Relaxed structures from a DFT study of these cases:
- bis(acetylacetonato)dicarbonylruthenium adsorbed on a full inhibitor layer of acetic acid (bound by AcOH + OH* → C2H3O2* + H2O; 3.4 per nm²) on amorphous SiO2 with 4.1 OH per nm²
- the reaction Ru(acac)2(CO)2 → Ru(acac)2(CO)* + CO (Ru(acac)2(CO)2 = bis(acetylacetonato)dicarbonylruthenium) at a full inhibitor layer of acetic acid (bound by AcOH + OH* → C2H3O2* + H2O; 3.4 per nm²) on amorphous SiO2 with 4.1 OH per nm²
- the reaction O-H* + Ru(acac)2(CO)2 → O-Ru(acac)(CO)2* + Hacac (Ru(acac)2(CO)2 = bis(acetylacetonato)dicarbonylruthenium) at a full inhibitor layer of acetic acid (bound by AcOH + OH* → C2H3O2* + H2O; 3.4 per nm²) on amorphous SiO2 with 4.1 OH per nm²
- the reaction [C2H3O2]* + Ru(acac)2(CO)2 → [C2H3O2]Ru(acac)2(CO)* + CO (Ru(acac)2(CO)2 = bis(acetylacetonato)dicarbonylruthenium) at a full inhibitor layer of acetic acid (bound by AcOH + OH* → C2H3O2* + H2O; 3.4 per nm²) on amorphous SiO2 with 4.1 OH per nm²
- bis(acetylacetonato)dicarbonylruthenium adsorbed on a full inhibitor layer of acetic acid (bound by AcOH + OH* → C2H3O2* + H2O; 3.4 per nm²), less one molecule per cell, on amorphous SiO2 with 4.1 OH per nm²
- the reaction O-H* + Ru(acac)2(CO)2 → O-Ru(acac)(CO)2* + Hacac (Ru(acac)2(CO)2 = bis(acetylacetonato)dicarbonylruthenium) at a full inhibitor layer of acetic acid (bound by AcOH + OH* → C2H3O2* + H2O; 3.4 per nm²), less one molecule per cell, on amorphous SiO2 with 4.1 OH per nm²
- the reaction Ru(acac)2(CO)2 → Ru(acac)2(CO)* + CO (Ru(acac)2(CO)2 = bis(acetylacetonato)dicarbonylruthenium) at a full inhibitor layer of acetic acid (bound by AcOH + OH* → C2H3O2* + H2O; 3.4 per nm²), less one molecule per cell, on amorphous SiO2 with 4.1 OH per nm²
- the reaction [C2H3O2]* + Ru(acac)2(CO)2 → [C2H3O2]Ru(acac)2(CO)* + CO (Ru(acac)2(CO)2 = bis(acetylacetonato)dicarbonylruthenium) at a full inhibitor layer of acetic acid (bound by AcOH + OH* → C2H3O2* + H2O; 3.4 per nm²), less one molecule per cell, on amorphous SiO2 with 4.1 OH per nm²

They can include metastable forms and reference structures, such as a clean host or a free molecule. Learned potentials proposed many of the starting structures, and made any amorphous part.

A slab (C8H20O64Si29), relaxed in r2SCAN+rVV10 with the first 34 atoms held:
121
Lattice="12.0481 0 0 -0.1842 12.0409 0 0 0 27.5" pbc="T T F"
H 6.495 8.504 6
H 1.397 2.37 6.221
H 5.891 4.253 6.189
H 11.44 11.547 6.235
O 0.269 11.591 6.618
O 0.771 2.226 6.933
O 8.161 3.645 7.092
H 10.633 4.226 7.212
Si 6.606 3.958 7.436
Si 6.571 8.685 7.449
Si 0.771 0.764 7.654
O 7.192 10.182 7.743
H 2.94 4.14 7.884
Si 9.444 3.98 8.027
O 5.941 2.668 8.148
O 7.549 7.546 8.092
O 5.076 8.57 8.086
O 2.237 0.405 8.21
O 6.488 5.182 8.481
O 9.145 0.083 8.704
O 11.695 0.874 8.784
O 9.067 5.368 8.81
O 3.884 10.753 8.875
O 9.703 2.679 8.951
Si 7.654 6.183 8.968
Si 7.948 10.878 9
Si 3.326 0.06 9.347
Si 10.2 1.178 9.301
Si 4.285 9.267 9.312
O 8.806 9.659 9.647
O 2.968 8.441 9.835
O 6.863 11.426 10.101
O 5.329 9.28 10.562
O 2.308 11.819 10.685
Si 3 4.299 9.327
O 2.999 5.894 9.467
O 4.47 1.166 9.663
Si 5.351 2.524 9.656
O 4.369 3.75 9.985
O 1.793 3.581 10.138
O 7.328 6.455 10.523
Si 2.843 7.024 10.581
O 6.535 2.663 10.764
O 10.338 1.1 10.905
Si 9.203 9.492 11.217
O 1.407 6.777 11.299
O 10.69 10.02 11.491
O 11.741 3.278 11.569
O 4.13 7.035 11.584
Si 1.312 3.311 11.665
O 9.019 7.981 11.742
Si 7.103 11.494 11.711
O 9.047 3.182 11.752
Si 10.457 2.368 11.921
Si 4.976 8.398 11.921
Si 7.597 2.479 11.964
Si 7.683 7.089 11.96
Si 2.012 0.287 12.137
O 7.893 0.897 12.06
O 8.197 10.392 12.091
O 1.971 1.92 12.214
O 0.329 11.812 12.36
O 6.414 7.95 12.505
O 1.748 4.567 12.623
O 5.87 11.277 12.741
Si 1.218 6.104 12.776
Si 11.418 10.609 12.806
O 3.999 9.25 12.885
O 8.016 5.939 13.035
O 2.756 11.611 13.258
O 10.733 1.817 13.405
O 11.757 6.066 13.402
O 0.216 9.352 13.369
O 7.059 2.883 13.45
O 1.959 7.228 13.7
O 10.378 11.257 13.884
Si 3.366 10.277 13.966
Si 1.149 8.48 14.364
Si 5.895 11.387 14.383
Si 10.245 0.707 14.467
O 9.272 4.186 14.531
Si 8.586 5.647 14.509
O 8.681 1.047 14.745
Si 7.334 1.929 14.741
O 6.104 0.897 14.801
Si 11.312 6.482 14.919
O 9.719 6.742 14.944
O 2.272 9.509 14.896
O 7.21 10.543 14.891
O 4.543 10.746 14.955
H 4.614 5.521 15.075
H 9.611 3.86 15.381
O 0.101 7.789 15.413
O 6.577 7.733 15.462
O 1.692 5.049 15.593
O 7.323 5.618 15.568
H 8.987 9.008 15.627
C 6.345 6.572 15.661
O 11.021 0.832 15.883
O 11.546 5.24 16.002
C 5.014 5.981 15.983
O 7.21 2.778 16.154
C 0.717 4.674 16.196
C 7.628 10.572 16.185
H 4.322 6.75 16.312
C 8.834 9.726 16.424
H 10.582 1.444 16.491
H 9.706 10.383 16.494
H 0.515 2.625 16.613
H 5.103 5.183 16.719
O 9.291 2.915 16.989
O 7.08 11.254 17.016
C 8.082 2.951 17.145
C 0.688 3.549 17.174
H 8.724 9.22 17.382
H 1.656 3.465 17.662
H 11.931 3.662 17.895
C 7.419 3.23 18.449
H 6.848 4.156 18.357
H 6.711 2.431 18.673
H 8.16 3.325 19.237

A slab (C20H34O70RuSi29), relaxed in r2SCAN+rVV10 with the first 34 atoms held:
154
Lattice="12.0481 0 0 -0.1842 12.0409 0 0 0 30" pbc="T T F"
H 6.495 8.504 6
H 1.397 2.37 6.221
H 5.891 4.253 6.189
H 11.44 11.547 6.236
O 0.269 11.591 6.618
O 0.771 2.226 6.933
O 8.161 3.645 7.092
H 10.633 4.226 7.212
Si 6.606 3.958 7.436
Si 6.571 8.685 7.449
Si 0.771 0.764 7.654
O 7.192 10.182 7.744
H 2.94 4.14 7.884
Si 9.444 3.98 8.027
O 5.941 2.668 8.148
O 7.549 7.546 8.092
O 5.076 8.57 8.086
O 2.237 0.405 8.21
O 6.488 5.182 8.481
O 9.145 0.083 8.704
O 11.695 0.874 8.784
O 9.067 5.368 8.81
O 3.884 10.753 8.875
O 9.703 2.679 8.951
Si 7.654 6.183 8.968
Si 7.948 10.878 9.001
Si 3.326 0.06 9.346
Si 10.2 1.178 9.301
Si 4.285 9.267 9.312
O 8.806 9.659 9.647
O 2.968 8.441 9.835
O 6.863 11.426 10.101
O 5.329 9.28 10.562
O 2.308 11.819 10.685
Si 3 4.297 9.328
O 2.987 5.892 9.463
O 4.469 1.167 9.662
Si 5.352 2.523 9.658
O 4.372 3.752 9.985
O 1.794 3.578 10.141
O 7.329 6.449 10.527
Si 2.839 7.022 10.578
O 6.532 2.646 10.775
O 10.344 1.106 10.905
Si 9.191 9.48 11.221
O 1.408 6.778 11.307
O 10.673 10.015 11.505
O 11.741 3.283 11.577
O 4.129 7.027 11.576
Si 1.313 3.312 11.669
Si 7.108 11.5 11.704
O 9.043 3.184 11.762
O 9.007 7.97 11.751
Si 10.457 2.371 11.926
Si 4.967 8.392 11.912
Si 7.6 2.467 11.974
Si 7.666 7.081 11.972
Si 2.008 0.288 12.135
O 7.924 0.889 12.06
O 8.175 10.377 12.09
O 1.967 1.919 12.216
O 0.328 11.806 12.353
O 6.402 7.957 12.501
O 1.757 4.565 12.627
O 5.852 11.324 12.717
Si 1.23 6.101 12.784
Si 11.418 10.606 12.809
O 3.978 9.252 12.859
O 7.97 5.938 13.066
O 2.754 11.619 13.261
O 10.728 1.818 13.411
O 11.773 6.058 13.416
O 0.221 9.349 13.365
O 7.055 2.841 13.465
O 1.968 7.225 13.711
Si 3.36 10.275 13.949
O 10.392 11.261 13.897
Si 1.155 8.481 14.364
Si 5.892 11.383 14.353
Si 10.263 0.711 14.484
O 9.252 4.214 14.543
Si 8.585 5.683 14.528
O 8.7 1.04 14.787
Si 7.352 1.921 14.773
O 7.265 10.546 14.773
O 6.141 0.858 14.873
Si 11.314 6.495 14.922
O 9.729 6.786 14.906
O 2.274 9.516 14.893
O 4.558 10.716 14.924
H 9.561 3.873 15.401
O 0.112 7.799 15.419
O 6.885 7.823 15.353
H 9.3 9.298 15.462
O 1.655 5.032 15.674
O 7.43 5.693 15.726
O 11.055 0.847 15.893
O 11.506 5.278 16.036
C 6.73 6.821 16.007
C 7.533 10.312 16.052
O 7.213 2.796 16.162
C 0.666 4.713 16.288
C 8.874 9.758 16.346
H 10.608 1.446 16.507
H 9.512 10.583 16.679
H 4.772 2.206 16.854
H 0.509 2.696 16.854
H 5.03 5.934 16.906
O 6.678 10.623 16.878
O 9.291 2.975 16.988
H 3.079 1.822 17.227
C 8.082 3.004 17.159
C 5.797 6.669 17.159
H 8.81 9.045 17.163
C 0.606 3.666 17.35
H 5.342 7.627 17.4
H 2.847 8.388 17.543
C 4.091 1.845 17.626
H 2.471 11.685 17.668
H 1.539 3.662 17.908
H 11.797 3.805 18.004
H 6.344 6.298 18.028
H 1.645 9.592 18.035
C 3.462 11.466 18.042
C 4.546 0.49 18.092
H 6.574 3.934 18.321
C 2.593 9.132 18.303
C 3.71 10.135 18.406
O 5.752 0.436 18.508
H 4.136 2.556 18.455
C 7.419 3.261 18.459
H 7.002 2.308 18.807
O 4.812 9.65 18.813
Ru 6.567 10.695 18.941
O 8.254 11.854 18.907
H 10.059 1.891 19.092
H 8.124 3.657 19.184
H 10.944 0.388 19.305
H 2.491 8.604 19.253
C 7.484 9.171 19.305
O 8.045 8.179 19.532
C 10.219 1.056 19.777
C 8.925 0.315 19.973
H 10.629 1.43 20.712
O 6.174 11.023 20.892
C 5.054 2.096 21.069
C 8.364 0.243 21.253
O 4.16 1.455 21.31
C 6.973 11.677 21.635
H 8.911 0.741 22.042
H 5.467 11.748 23.147
C 6.553 11.756 23.077
H 7.141 0.596 23.573
H 6.924 10.87 23.601

A slab (C19H34O69RuSi29), relaxed in r2SCAN+rVV10 with the first 34 atoms held:
152
Lattice="12.0481 0 0 -0.1842 12.0409 0 0 0 30" pbc="T T F"
H 6.495 8.504 6
H 1.397 2.37 6.221
H 5.891 4.253 6.189
H 11.44 11.547 6.236
O 0.269 11.591 6.618
O 0.771 2.226 6.933
O 8.161 3.645 7.092
H 10.633 4.226 7.212
Si 6.606 3.958 7.436
Si 6.571 8.685 7.449
Si 0.771 0.764 7.654
O 7.192 10.182 7.744
H 2.94 4.14 7.884
Si 9.444 3.98 8.027
O 5.941 2.668 8.148
O 7.549 7.546 8.092
O 5.076 8.57 8.086
O 2.237 0.405 8.21
O 6.488 5.182 8.481
O 9.145 0.083 8.704
O 11.695 0.874 8.784
O 9.067 5.368 8.81
O 3.884 10.753 8.875
O 9.703 2.679 8.951
Si 7.654 6.183 8.968
Si 7.948 10.878 9.001
Si 3.326 0.06 9.346
Si 10.2 1.178 9.301
Si 4.285 9.267 9.312
O 8.806 9.659 9.647
O 2.968 8.441 9.835
O 6.863 11.426 10.101
O 5.329 9.28 10.562
O 2.308 11.819 10.685
Si 3 4.297 9.328
O 2.988 5.893 9.463
O 4.469 1.167 9.662
Si 5.352 2.523 9.659
O 4.372 3.752 9.985
O 1.794 3.578 10.141
O 7.329 6.449 10.527
Si 2.839 7.022 10.578
O 6.531 2.645 10.777
O 10.344 1.106 10.905
Si 9.191 9.48 11.221
O 1.408 6.777 11.307
O 10.674 10.015 11.503
O 11.74 3.283 11.577
O 4.129 7.027 11.576
Si 1.312 3.312 11.669
Si 7.108 11.5 11.704
O 9.042 3.184 11.763
O 9.007 7.97 11.751
Si 10.456 2.372 11.926
Si 4.967 8.391 11.912
Si 7.599 2.466 11.976
Si 7.666 7.081 11.972
Si 2.009 0.289 12.135
O 7.925 0.888 12.06
O 8.175 10.377 12.09
O 1.967 1.919 12.216
O 0.329 11.805 12.353
O 6.402 7.957 12.5
O 1.756 4.565 12.627
O 5.853 11.326 12.718
Si 1.229 6.101 12.784
Si 11.418 10.606 12.807
O 3.978 9.252 12.858
O 7.969 5.937 13.066
O 2.756 11.62 13.261
O 10.728 1.818 13.41
O 11.772 6.059 13.416
O 0.22 9.348 13.363
O 7.055 2.839 13.468
O 1.968 7.225 13.71
Si 3.361 10.276 13.948
O 10.391 11.259 13.895
Si 1.155 8.481 14.362
Si 5.894 11.381 14.354
Si 10.264 0.709 14.484
O 9.251 4.214 14.544
Si 8.584 5.684 14.529
O 8.702 1.038 14.789
Si 7.353 1.918 14.776
O 7.268 10.545 14.77
O 6.142 0.855 14.878
Si 11.314 6.496 14.921
O 9.728 6.786 14.907
O 2.273 9.517 14.891
O 4.56 10.714 14.924
O 6.889 7.824 15.344
H 9.563 3.873 15.4
O 0.111 7.799 15.418
H 9.318 9.319 15.455
O 1.653 5.032 15.67
O 7.427 5.694 15.726
O 11.061 0.843 15.889
O 11.506 5.279 16.036
C 6.725 6.823 15.998
C 7.536 10.307 16.048
O 7.219 2.792 16.168
C 0.665 4.713 16.284
C 8.877 9.755 16.345
H 10.619 1.444 16.505
H 9.504 10.575 16.709
H 4.983 5.979 16.85
H 0.523 2.694 16.85
O 6.68 10.615 16.874
H 4.797 2.304 16.994
O 9.302 2.966 16.983
C 5.775 6.676 17.136
H 8.807 9.02 17.143
C 8.094 2.992 17.161
H 3.099 1.873 17.286
C 0.607 3.666 17.347
H 5.351 7.643 17.397
H 2.833 8.431 17.497
C 4.096 1.887 17.718
H 2.469 11.731 17.701
H 1.537 3.671 17.91
H 11.793 3.797 17.995
H 6.293 6.258 18.001
H 1.636 9.631 18.011
C 4.556 0.513 18.122
C 3.463 11.496 18.057
H 6.634 3.965 18.342
C 2.582 9.161 18.271
C 3.704 10.156 18.392
O 5.77 0.438 18.505
C 7.438 3.241 18.467
H 4.099 2.543 18.594
H 6.972 2.3 18.783
O 4.803 9.657 18.791
Ru 6.563 10.69 18.935
O 8.261 11.836 18.911
H 10.092 1.843 19.06
H 8.161 3.582 19.201
H 2.478 8.617 19.211
C 7.465 9.158 19.304
H 10.953 0.346 19.381
O 8.021 8.163 19.533
C 10.217 1.041 19.791
C 8.909 0.32 19.974
H 10.596 1.458 20.722
O 6.146 11.043 20.876
C 8.315 0.291 21.241
C 6.912 11.74 21.611
H 8.844 0.814 22.026
H 5.617 0.35 22.994
C 6.415 11.915 23.019
H 6.282 10.935 23.478
H 7.274 0.472 23.626
